Relaxed structures from a DFT study of W at the Σ9 (221)[1-10] symmetric tilt grain boundary in fcc Rh

They can include metastable forms and reference structures, such as a clean host or a free molecule. Learned potentials proposed many of the starting structures, and made any amorphous part.

A periodic cell (Rh151W), relaxed in r2SCAN with the first 24 atoms held:
152
Lattice="5.3749 8.0623 0 -5.3749 8.0623 0 0 0 24.6096" pbc="T T T"
Rh 0.672 2.05 0.546
Rh -2.016 10.112 0.546
Rh 0.672 10.112 0.546
Rh 3.359 10.112 0.546
Rh -0.672 4.211 1.101
Rh 2.016 4.21 1.101
Rh -0.672 12.273 1.101
Rh 2.016 12.273 1.101
Rh -2.016 6.545 1.684
Rh 0.672 6.545 1.684
Rh 3.359 6.545 1.684
Rh 0.672 14.607 1.684
Rh -0.672 2.514 22.925
Rh -3.359 10.576 22.925
Rh -0.672 10.576 22.925
Rh 2.016 10.576 22.925
Rh -4.703 8.241 23.508
Rh -2.016 8.241 23.508
Rh 0.672 8.241 23.508
Rh 3.359 8.241 23.508
Rh -3.359 6.081 24.064
Rh -0.672 6.081 24.064
Rh 2.016 6.081 24.064
Rh -0.672 14.143 24.064
Rh -3.361 8.727 2.36
Rh -0.673 8.729 2.365
Rh 2.015 8.727 2.359
Rh 4.702 8.729 2.367
Rh 0.67 2.922 3.011
Rh -2.017 10.982 3.011
Rh 0.672 10.983 3.01
Rh 3.359 10.983 3.011
Rh -3.362 5.167 3.613
Rh -0.673 5.168 3.611
Rh 2.017 5.167 3.612
Rh -0.673 13.228 3.591
Rh -4.706 7.39 4.25
Rh -2.018 7.392 4.249
Rh 0.672 7.391 4.249
Rh 3.359 7.39 4.249
Rh -0.673 1.564 4.907
Rh -3.352 9.639 4.883
Rh -0.673 9.633 4.907
Rh 2.006 9.639 4.883
Rh -2.019 3.822 5.523
Rh 0.676 3.822 5.522
Rh -2.012 11.89 5.522
Rh 0.669 11.89 5.521
Rh 2.015 6.045 6.149
Rh -3.359 6.045 6.15
Rh -0.672 6.047 6.159
Rh -0.672 14.12 6.17
Rh -4.716 8.258 6.8
Rh -2.019 8.265 6.788
Rh 0.674 8.265 6.787
Rh 3.37 8.257 6.8
Rh -0.672 2.47 7.402
Rh -3.369 10.504 7.396
Rh -0.672 10.524 7.403
Rh 2.025 10.504 7.395
Rh -2.021 4.706 8.059
Rh 0.678 4.705 8.06
Rh -2 12.787 8.06
Rh 0.657 12.787 8.059
Rh -3.382 6.932 8.695
Rh -0.672 6.928 8.701
Rh 2.037 6.931 8.694
W -0.673 14.977 8.757
Rh 0.662 1.104 9.287
Rh -2.021 9.176 9.292
Rh 0.677 9.175 9.291
Rh 3.369 9.168 9.288
Rh -0.673 3.371 9.931
Rh 2.021 3.38 9.939
Rh -0.673 11.421 9.937
Rh 2.007 11.442 9.939
Rh -2.015 5.55 10.627
Rh 0.668 5.548 10.628
Rh 3.364 5.546 10.613
Rh 0.664 13.609 10.612
Rh -3.361 7.899 11.217
Rh -0.673 7.891 11.197
Rh 2.016 7.899 11.215
Rh 4.702 7.868 11.198
Rh 0.665 1.996 11.758
Rh -2.02 10.055 11.757
Rh 0.671 10.055 11.756
Rh 3.361 10.059 11.758
Rh -3.364 6.028 12.856
Rh -0.676 6.028 12.854
Rh 2.012 6.028 12.856
Rh -0.676 14.07 12.86
Rh -2.017 3.868 13.404
Rh 0.669 3.868 13.404
Rh -2.02 11.921 13.412
Rh 0.672 11.921 13.412
Rh -0.677 1.535 13.995
Rh -3.366 9.583 13.984
Rh -0.676 9.585 13.986
Rh 2.013 9.583 13.984
Rh -4.708 7.402 14.669
Rh -2.018 7.404 14.676
Rh 0.67 7.404 14.676
Rh 3.36 7.402 14.669
Rh -3.362 5.151 15.32
Rh -0.673 5.152 15.319
Rh 2.014 5.151 15.32
Rh -0.673 13.21 15.325
Rh 0.671 2.905 15.918
Rh -2.018 10.963 15.919
Rh 0.67 10.962 15.919
Rh 3.356 10.967 15.918
Rh -0.673 8.74 16.55
Rh -3.362 8.741 16.552
Rh 2.016 8.741 16.552
Rh 4.702 8.743 16.551
Rh -2.017 6.5 17.212
Rh 0.671 6.5 17.212
Rh 3.358 6.501 17.212
Rh 0.67 14.563 17.212
Rh -0.675 4.239 17.825
Rh 2.012 4.239 17.825
Rh -0.675 12.3 17.826
Rh 2.012 12.301 17.825
Rh 0.67 2.02 18.458
Rh -2.018 10.082 18.458
Rh 0.671 10.082 18.459
Rh 3.358 10.083 18.458
Rh -3.36 7.863 19.092
Rh -0.672 7.864 19.093
Rh 2.015 7.864 19.092
Rh 4.703 7.864 19.092
Rh -2.018 5.602 19.706
Rh 0.669 5.602 19.706
Rh 3.357 5.602 19.706
Rh 0.669 13.664 19.706
Rh -0.674 3.362 20.366
Rh 2.013 3.362 20.367
Rh -0.674 11.424 20.364
Rh 2.013 11.424 20.367
Rh 0.67 1.137 20.998
Rh -2.017 9.2 20.999
Rh 0.67 9.2 20.999
Rh 3.358 9.199 20.998
Rh -3.361 6.951 21.596
Rh -0.673 6.952 21.597
Rh 2.014 6.952 21.597
Rh -0.673 15.014 21.597
Rh -2.018 4.701 22.246
Rh 0.671 4.701 22.245
Rh -2.016 12.764 22.246
Rh 0.67 12.763 22.246

A periodic cell (Rh151W), relaxed in r2SCAN with the first 24 atoms held:
152
Lattice="5.3749 8.0623 0 -5.3749 8.0623 0 0 0 24.6096" pbc="T T T"
Rh 0.672 2.05 0.546
Rh -2.016 10.112 0.546
Rh 0.672 10.112 0.546
Rh 3.359 10.112 0.546
Rh -0.672 4.211 1.101
Rh 2.016 4.21 1.101
Rh -0.672 12.273 1.101
Rh 2.016 12.273 1.101
Rh -2.016 6.545 1.684
Rh 0.672 6.545 1.684
Rh 3.359 6.545 1.684
Rh 0.672 14.607 1.684
Rh -0.672 2.514 22.925
Rh -3.359 10.576 22.925
Rh -0.672 10.576 22.925
Rh 2.016 10.576 22.925
Rh -4.703 8.241 23.508
Rh -2.016 8.241 23.508
Rh 0.672 8.241 23.508
Rh 3.359 8.241 23.508
Rh -3.359 6.081 24.064
Rh -0.672 6.081 24.064
Rh 2.016 6.081 24.064
Rh -0.672 14.143 24.064
Rh -3.361 8.731 2.362
Rh -0.672 8.731 2.362
Rh 2.014 8.731 2.365
Rh 4.702 8.73 2.365
Rh 0.671 2.92 3.01
Rh -2.016 10.982 3.015
Rh 0.671 10.982 3.01
Rh 3.359 10.984 3.013
Rh -3.36 5.17 3.609
Rh -0.672 5.17 3.608
Rh 2.017 5.169 3.608
Rh -0.675 13.232 3.607
Rh -4.703 7.394 4.248
Rh -2.017 7.387 4.227
Rh 0.668 7.394 4.248
Rh 3.357 7.393 4.247
Rh -0.671 1.573 4.904
Rh -3.36 9.634 4.901
Rh -0.674 9.634 4.903
Rh 2.013 9.635 4.904
Rh -2.015 3.836 5.52
Rh 0.661 3.842 5.501
Rh -2.015 11.89 5.521
Rh 0.683 11.905 5.501
Rh 2.012 6.048 6.156
Rh -3.357 6.055 6.156
Rh -0.675 6.053 6.155
Rh -0.669 14.11 6.156
Rh -4.707 8.271 6.782
Rh -2.017 8.286 6.807
Rh 0.673 8.271 6.783
Rh 3.358 8.274 6.789
Rh -0.67 2.47 7.398
Rh -3.348 10.517 7.416
Rh -0.682 10.518 7.416
Rh 2.014 10.532 7.397
Rh -2.015 4.711 8.06
Rh 0.685 4.686 8.051
Rh 0.659 12.749 8.051
Rh -2.016 12.776 8.059
Rh -3.351 6.949 8.698
Rh -0.681 6.948 8.697
Rh 2.011 6.931 8.699
Rh -0.669 14.993 8.7
Rh 0.697 1.121 9.295
W -2.016 9.155 9.32
Rh 0.647 9.184 9.295
Rh 3.359 9.18 9.289
Rh -0.67 3.377 9.931
Rh 2.027 3.353 9.93
Rh -0.686 11.415 9.93
Rh 2.012 11.44 9.932
Rh -2.017 5.563 10.627
Rh 0.662 5.577 10.622
Rh 3.358 5.552 10.623
Rh 0.679 13.64 10.622
Rh -3.379 7.899 11.21
Rh -0.653 7.899 11.209
Rh 2.021 7.899 11.204
Rh 4.695 7.898 11.204
Rh 3.357 10.056 11.748
Rh 0.668 1.997 11.76
Rh -2.018 10.035 11.781
Rh 0.672 10.06 11.761
Rh -0.671 14.08 12.85
Rh -3.354 5.995 12.858
Rh -0.685 5.996 12.858
Rh 2.007 6.018 12.85
Rh -2.018 3.835 13.419
Rh 0.672 3.855 13.413
Rh -2.017 11.932 13.41
Rh 0.668 11.918 13.414
Rh -0.679 1.513 13.983
Rh -3.369 9.579 13.994
Rh -0.672 9.579 13.994
Rh 2.014 9.575 13.983
Rh -4.703 7.391 14.669
Rh -2.018 7.391 14.672
Rh 0.668 7.391 14.668
Rh 3.357 7.393 14.672
Rh -3.361 5.14 15.324
Rh -0.674 5.139 15.324
Rh 2.014 5.146 15.321
Rh -0.673 13.208 15.322
Rh 0.67 2.895 15.919
Rh -2.017 10.958 15.913
Rh 0.669 10.957 15.92
Rh 3.357 10.954 15.921
Rh -3.359 8.733 16.55
Rh -0.674 8.733 16.55
Rh 2.013 8.732 16.55
Rh 4.703 8.732 16.55
Rh -2.017 6.494 17.211
Rh 0.671 6.494 17.212
Rh 3.358 6.495 17.212
Rh 0.671 14.557 17.212
Rh -0.675 4.232 17.826
Rh 2.013 4.233 17.824
Rh -0.675 12.295 17.824
Rh 2.013 12.295 17.826
Rh 0.67 2.014 18.458
Rh -2.017 10.077 18.459
Rh 0.67 10.077 18.458
Rh 3.357 10.075 18.458
Rh -3.359 7.859 19.092
Rh -0.672 7.859 19.093
Rh 2.015 7.859 19.092
Rh 4.703 7.859 19.092
Rh -2.018 5.598 19.706
Rh 0.669 5.598 19.705
Rh 3.357 5.598 19.706
Rh 0.67 13.66 19.705
Rh -0.675 3.358 20.366
Rh 2.013 3.359 20.366
Rh -0.675 11.421 20.366
Rh 2.013 11.42 20.366
Rh 0.67 1.134 20.998
Rh -2.017 9.197 20.998
Rh 0.67 9.197 20.999
Rh 3.358 9.197 20.999
Rh -3.361 6.949 21.597
Rh -0.673 6.949 21.597
Rh 2.014 6.949 21.597
Rh -0.673 15.012 21.597
Rh -2.017 4.7 22.246
Rh 0.67 4.699 22.245
Rh -2.017 12.762 22.245
Rh 0.67 12.761 22.245

A periodic cell (Rh151W), relaxed in r2SCAN with the first 24 atoms held:
152
Lattice="5.3749 8.0623 0 -5.3749 8.0623 0 0 0 24.6096" pbc="T T T"
Rh 0.672 2.05 0.546
Rh -2.016 10.112 0.546
Rh 0.672 10.112 0.546
Rh 3.359 10.112 0.546
Rh -0.672 4.211 1.101
Rh 2.016 4.21 1.101
Rh -0.672 12.273 1.101
Rh 2.016 12.273 1.101
Rh -2.016 6.545 1.684
Rh 0.672 6.545 1.684
Rh 3.359 6.545 1.684
Rh 0.672 14.607 1.684
Rh -0.672 2.514 22.925
Rh -3.359 10.576 22.925
Rh -0.672 10.576 22.925
Rh 2.016 10.576 22.925
Rh -4.703 8.241 23.508
Rh -2.016 8.241 23.508
Rh 0.672 8.241 23.508
Rh 3.359 8.241 23.508
Rh -3.359 6.081 24.064
Rh -0.672 6.081 24.064
Rh 2.016 6.081 24.064
Rh -0.672 14.143 24.064
Rh -3.36 8.728 2.364
Rh -0.672 8.723 2.365
Rh 2.015 8.729 2.364
Rh 4.702 8.729 2.365
Rh 0.671 2.919 3.013
Rh -2.015 10.981 3.012
Rh 0.671 10.981 3.012
Rh 3.358 10.982 3.013
Rh -3.361 5.163 3.607
Rh -0.672 5.164 3.612
Rh 2.017 5.163 3.607
Rh -0.672 13.226 3.614
Rh -4.706 7.388 4.246
Rh -2.019 7.388 4.246
Rh 0.671 7.388 4.246
Rh 3.359 7.387 4.247
Rh -0.673 1.566 4.904
Rh -3.357 9.629 4.906
Rh -0.673 9.618 4.877
Rh 2.011 9.629 4.906
Rh -2.016 3.825 5.521
Rh 0.675 3.825 5.521
Rh -2.013 11.884 5.523
Rh 0.67 11.884 5.524
Rh -3.349 6.053 6.136
Rh 2.004 6.053 6.136
Rh -0.672 6.048 6.159
Rh -0.672 14.104 6.155
Rh -4.701 8.259 6.79
Rh -2.012 8.271 6.79
Rh 0.666 8.27 6.789
Rh 3.355 8.259 6.79
Rh -0.67 2.459 7.408
Rh -3.363 10.519 7.399
Rh -0.671 10.546 7.44
Rh 2.021 10.52 7.4
Rh -2.018 4.698 8.059
Rh 0.675 4.698 8.059
Rh -2.006 12.752 8.076
Rh 0.663 12.753 8.075
Rh -3.366 6.903 8.696
Rh -0.672 6.914 8.701
Rh 2.022 6.902 8.696
Rh -0.672 14.985 8.699
Rh 0.675 1.101 9.293
Rh -2.001 9.185 9.293
Rh 0.659 9.185 9.293
Rh 3.357 9.163 9.293
Rh 2.021 3.349 9.939
Rh -0.672 3.356 9.939
Rh 2.01 11.412 9.939
W -0.672 11.428 9.95
Rh -2.021 5.534 10.624
Rh 0.677 5.534 10.624
Rh 3.375 5.512 10.641
Rh 0.653 13.573 10.639
Rh -3.354 7.892 11.193
Rh -0.672 7.87 11.196
Rh 2.01 7.892 11.194
Rh 4.703 7.882 11.197
Rh 0.672 1.975 11.762
Rh -1.995 10.027 11.763
Rh 0.648 10.029 11.763
Rh 3.356 10.038 11.762
Rh -3.356 6.037 12.851
Rh -0.675 6.023 12.852
Rh 2.006 6.037 12.852
Rh -0.675 14.107 12.869
Rh -2.019 3.866 13.396
Rh 0.672 3.866 13.396
Rh -2.011 11.94 13.387
Rh 0.664 11.94 13.389
Rh -0.676 1.534 13.992
Rh -3.367 9.607 14.01
Rh -0.676 9.598 14.001
Rh 2.016 9.605 14.009
Rh -4.702 7.412 14.674
Rh -2.016 7.41 14.671
Rh 0.669 7.409 14.672
Rh 3.355 7.412 14.674
Rh -3.361 5.156 15.313
Rh -0.673 5.155 15.317
Rh 2.015 5.155 15.313
Rh -0.673 13.218 15.319
Rh 0.669 2.912 15.92
Rh -2.017 10.974 15.915
Rh 0.67 10.974 15.915
Rh 3.359 10.974 15.92
Rh -3.36 8.748 16.552
Rh -0.673 8.746 16.554
Rh 2.014 8.748 16.552
Rh 4.702 8.747 16.553
Rh -2.016 6.504 17.209
Rh 0.67 6.504 17.21
Rh 3.358 6.504 17.21
Rh 0.671 14.566 17.211
Rh -0.675 4.243 17.823
Rh 2.013 4.244 17.824
Rh -0.675 12.306 17.825
Rh 2.012 12.307 17.824
Rh 0.671 2.025 18.459
Rh -2.017 10.088 18.459
Rh 0.67 10.088 18.459
Rh 3.357 10.087 18.46
Rh -3.36 7.867 19.09
Rh -0.672 7.866 19.091
Rh 2.015 7.867 19.09
Rh 4.703 7.867 19.092
Rh -2.018 5.606 19.706
Rh 0.67 5.606 19.706
Rh 3.357 5.606 19.706
Rh 0.67 13.668 19.706
Rh -0.674 3.366 20.366
Rh 2.013 3.366 20.366
Rh -0.674 11.428 20.366
Rh 2.013 11.428 20.366
Rh 0.67 1.14 20.998
Rh -2.017 9.201 20.997
Rh 0.671 9.201 20.998
Rh 3.358 9.202 20.998
Rh -3.361 6.953 21.598
Rh -0.673 6.954 21.597
Rh 2.014 6.954 21.598
Rh -0.673 15.016 21.598
Rh -2.017 4.702 22.245
Rh 0.67 4.702 22.246
Rh -2.017 12.765 22.246
Rh 0.671 12.764 22.246

A periodic cell (Rh151W), relaxed in r2SCAN with the first 24 atoms held:
152
Lattice="5.3749 8.0623 0 -5.3749 8.0623 0 0 0 24.6096" pbc="T T T"
Rh 0.672 2.05 0.546
Rh -2.016 10.112 0.546
Rh 0.672 10.112 0.546
Rh 3.359 10.112 0.546
Rh -0.672 4.211 1.101
Rh 2.016 4.21 1.101
Rh -0.672 12.273 1.101
Rh 2.016 12.273 1.101
Rh -2.016 6.545 1.684
Rh 0.672 6.545 1.684
Rh 3.359 6.545 1.684
Rh 0.672 14.607 1.684
Rh -0.672 2.514 22.925
Rh -3.359 10.576 22.925
Rh -0.672 10.576 22.925
Rh 2.016 10.576 22.925
Rh -4.703 8.241 23.508
Rh -2.016 8.241 23.508
Rh 0.672 8.241 23.508
Rh 3.359 8.241 23.508
Rh -3.359 6.081 24.064
Rh -0.672 6.081 24.064
Rh 2.016 6.081 24.064
Rh -0.672 14.143 24.064
Rh -3.361 8.728 2.36
Rh -0.673 8.728 2.362
Rh 2.015 8.728 2.36
Rh 4.702 8.728 2.365
Rh 0.671 2.917 3.012
Rh -2.018 10.977 3.009
Rh 0.673 10.977 3.01
Rh 3.359 10.98 3.012
Rh -3.358 5.166 3.606
Rh -0.672 5.166 3.608
Rh 2.014 5.165 3.606
Rh -0.672 13.222 3.608
Rh -4.705 7.389 4.245
Rh -2.018 7.389 4.245
Rh 0.671 7.389 4.245
Rh 3.358 7.389 4.245
Rh -0.673 1.563 4.907
Rh -3.362 9.625 4.899
Rh -0.673 9.627 4.901
Rh 2.016 9.625 4.898
Rh -2.015 3.826 5.516
Rh 0.672 3.826 5.515
Rh -2.016 11.888 5.513
Rh 0.673 11.889 5.512
Rh -3.363 6.049 6.15
Rh 2.018 6.049 6.15
Rh -0.672 14.105 6.132
Rh -0.672 6.048 6.151
Rh -4.708 8.263 6.794
Rh -2.019 8.268 6.785
Rh 0.673 8.268 6.785
Rh 3.361 8.263 6.793
Rh -0.671 2.462 7.399
Rh -3.348 10.536 7.381
Rh -0.671 10.531 7.399
Rh 2.005 10.536 7.381
Rh -2.018 4.702 8.055
Rh 0.675 4.702 8.055
Rh -2.009 12.779 8.052
Rh 0.667 12.777 8.052
Rh -3.356 6.923 8.692
Rh -0.672 6.924 8.704
Rh 2.012 6.923 8.691
Rh -0.672 14.995 8.772
Rh 0.659 1.099 9.306
Rh -2.018 9.172 9.285
Rh 0.675 9.171 9.286
Rh 3.374 9.161 9.306
Rh -0.672 3.369 9.934
Rh 2.019 3.351 9.911
Rh -0.672 11.425 9.933
Rh 2.011 11.413 9.91
Rh -2.019 5.538 10.631
Rh 0.673 5.537 10.632
Rh 3.349 5.545 10.628
Rh 0.679 13.607 10.627
Rh -3.375 7.867 11.187
Rh -0.671 7.89 11.219
Rh 2.033 7.867 11.186
W 4.704 7.966 11.252
Rh -2.018 10.045 11.748
Rh 0.672 10.046 11.748
Rh 0.688 2.007 11.758
Rh 3.339 10.069 11.758
Rh -0.675 14.123 12.833
Rh -3.365 6.015 12.861
Rh -0.676 6.014 12.859
Rh 2.013 6.015 12.861
Rh -2.012 3.867 13.429
Rh 0.664 3.868 13.429
Rh -2.02 11.913 13.405
Rh 0.672 11.913 13.405
Rh -0.676 1.512 13.964
Rh -3.361 9.591 13.993
Rh -0.676 9.583 13.976
Rh 2.01 9.591 13.994
Rh -4.702 7.406 14.671
Rh -2.018 7.401 14.675
Rh 0.671 7.4 14.675
Rh 3.354 7.405 14.671
Rh -3.366 5.147 15.322
Rh 2.02 5.146 15.322
Rh -0.673 5.162 15.34
Rh -0.673 13.207 15.319
Rh 0.669 2.9 15.92
Rh -2.015 10.962 15.916
Rh 0.668 10.963 15.916
Rh 3.358 10.963 15.92
Rh 4.702 8.743 16.547
Rh -3.359 8.741 16.556
Rh -0.673 8.74 16.551
Rh 2.013 8.741 16.556
Rh -2.018 6.499 17.213
Rh 0.673 6.499 17.212
Rh 3.36 6.503 17.209
Rh 0.67 14.565 17.208
Rh -0.675 4.237 17.83
Rh 2.014 4.238 17.827
Rh -0.675 12.302 17.825
Rh 2.011 12.3 17.826
Rh 0.671 2.019 18.46
Rh -2.017 10.082 18.459
Rh 0.67 10.082 18.459
Rh 3.357 10.082 18.459
Rh -3.36 7.863 19.094
Rh -0.672 7.864 19.094
Rh 2.015 7.863 19.093
Rh 4.703 7.865 19.092
Rh -2.018 5.602 19.707
Rh 0.67 5.602 19.707
Rh 3.356 5.603 19.704
Rh 0.67 13.665 19.705
Rh -0.674 3.362 20.367
Rh 2.013 3.362 20.367
Rh -0.674 11.426 20.363
Rh 2.013 11.425 20.367
Rh 0.67 1.137 21.001
Rh -2.017 9.2 20.999
Rh 0.67 9.2 20.999
Rh 3.358 9.2 21.001
Rh -3.361 6.951 21.597
Rh -0.673 6.952 21.598
Rh 2.014 6.951 21.597
Rh -0.674 15.014 21.596
Rh -2.017 4.701 22.247
Rh 0.67 4.701 22.247
Rh -2.017 12.763 22.245
Rh 0.67 12.763 22.245

A periodic cell (Rh151W), relaxed in r2SCAN with the first 24 atoms held:
152
Lattice="5.3749 8.0623 0 -5.3749 8.0623 0 0 0 24.6096" pbc="T T T"
Rh 0.672 2.05 0.546
Rh -2.016 10.112 0.546
Rh 0.672 10.112 0.546
Rh 3.359 10.112 0.546
Rh -0.672 4.211 1.101
Rh 2.016 4.21 1.101
Rh -0.672 12.273 1.101
Rh 2.016 12.273 1.101
Rh -2.016 6.545 1.684
Rh 0.672 6.545 1.684
Rh 3.359 6.545 1.684
Rh 0.672 14.607 1.684
Rh -0.672 2.514 22.925
Rh -3.359 10.576 22.925
Rh -0.672 10.576 22.925
Rh 2.016 10.576 22.925
Rh -4.703 8.241 23.508
Rh -2.016 8.241 23.508
Rh 0.672 8.241 23.508
Rh 3.359 8.241 23.508
Rh -3.359 6.081 24.064
Rh -0.672 6.081 24.064
Rh 2.016 6.081 24.064
Rh -0.672 14.143 24.064
Rh -3.361 8.731 2.365
Rh -0.672 8.731 2.365
Rh 2.014 8.73 2.363
Rh 4.702 8.73 2.363
Rh 0.671 2.92 3.011
Rh -2.017 10.982 3.013
Rh 0.671 10.982 3.011
Rh 3.358 10.981 3.012
Rh -3.361 5.167 3.607
Rh -0.672 5.167 3.607
Rh 2.016 5.166 3.609
Rh -0.674 13.228 3.609
Rh -4.707 7.39 4.244
Rh -2.017 7.386 4.249
Rh 0.671 7.391 4.245
Rh 3.357 7.392 4.245
Rh -0.673 1.569 4.903
Rh -3.361 9.632 4.902
Rh -0.673 9.632 4.903
Rh 2.014 9.632 4.903
Rh -2.015 3.827 5.519
Rh 0.674 3.827 5.515
Rh -2.015 11.888 5.524
Rh 0.671 11.889 5.516
Rh -3.362 6.05 6.149
Rh -0.671 6.05 6.149
Rh 2.017 6.05 6.149
Rh -0.675 14.113 6.149
Rh -4.702 8.27 6.787
Rh -2.018 8.263 6.769
Rh 0.667 8.271 6.788
Rh 3.357 8.27 6.786
Rh -0.669 2.469 7.401
Rh -3.358 10.529 7.404
Rh -0.674 10.529 7.405
Rh 2.013 10.531 7.401
Rh 0.665 4.721 8.038
Rh 0.68 12.784 8.039
Rh -2.015 4.717 8.055
Rh -2.016 12.768 8.064
Rh -3.359 6.934 8.706
Rh -0.674 6.933 8.706
Rh 2.012 6.927 8.699
Rh -0.67 14.989 8.699
Rh 0.671 1.116 9.291
Rh -2.016 9.18 9.314
Rh 0.672 9.179 9.292
Rh 3.359 9.181 9.293
Rh -0.674 3.376 9.926
Rh 2.016 11.438 9.926
Rh 2.022 3.359 9.971
Rh -0.682 11.421 9.971
Rh 0.685 5.536 10.618
Rh -2.017 5.563 10.617
Rh 3.357 5.553 10.634
Rh 0.656 13.599 10.619
Rh -3.359 7.929 11.243
Rh -0.673 7.926 11.242
Rh 2.016 7.889 11.204
Rh 4.702 7.888 11.204
Rh 0.651 2.005 11.746
Rh 0.687 10.066 11.746
W -2.018 10.046 11.772
Rh 3.357 10.056 11.754
Rh -3.36 6.004 12.844
Rh -0.678 6.004 12.844
Rh 2.004 6.027 12.858
Rh -0.668 14.089 12.858
Rh -2.017 11.924 13.344
Rh -2.017 3.852 13.412
Rh 0.67 3.859 13.415
Rh 0.669 11.922 13.415
Rh -3.376 9.564 13.946
Rh -0.662 9.563 13.946
Rh -0.676 1.512 13.983
Rh 2.012 9.575 13.983
Rh -4.702 7.391 14.673
Rh -2.017 7.387 14.672
Rh 0.667 7.391 14.674
Rh 3.357 7.395 14.675
Rh -3.36 5.142 15.319
Rh -0.672 5.142 15.319
Rh 2.014 5.15 15.335
Rh -0.672 13.213 15.335
Rh 0.675 2.9 15.915
Rh -2.017 10.96 15.895
Rh 0.665 10.962 15.915
Rh 3.358 10.956 15.915
Rh -3.354 8.737 16.548
Rh -0.68 8.737 16.549
Rh 2.011 8.737 16.55
Rh 4.706 8.737 16.55
Rh -2.016 6.496 17.207
Rh 0.67 6.497 17.212
Rh 3.358 6.497 17.213
Rh 0.673 14.559 17.212
Rh -0.675 4.234 17.824
Rh 2.014 4.231 17.823
Rh -0.676 12.293 17.823
Rh 2.013 12.296 17.823
Rh 0.672 2.015 18.457
Rh -2.017 10.078 18.454
Rh 0.669 10.078 18.457
Rh 3.358 10.077 18.456
Rh -3.361 7.857 19.09
Rh -0.67 7.857 19.09
Rh 2.016 7.861 19.094
Rh 4.703 7.861 19.094
Rh -2.018 5.594 19.702
Rh 0.671 5.597 19.706
Rh 3.357 5.598 19.706
Rh 0.668 13.659 19.706
Rh -0.673 3.358 20.365
Rh 2.013 3.359 20.366
Rh -0.674 11.421 20.365
Rh 2.012 11.421 20.365
Rh 0.671 1.135 20.999
Rh -2.017 9.197 20.996
Rh 0.67 9.197 20.999
Rh 3.358 9.197 20.998
Rh -3.36 6.949 21.593
Rh -0.674 6.949 21.593
Rh 2.014 6.949 21.597
Rh -0.673 15.012 21.597
Rh -2.017 4.7 22.244
Rh 0.67 4.699 22.246
Rh -2.017 12.762 22.246
Rh 0.67 12.761 22.246
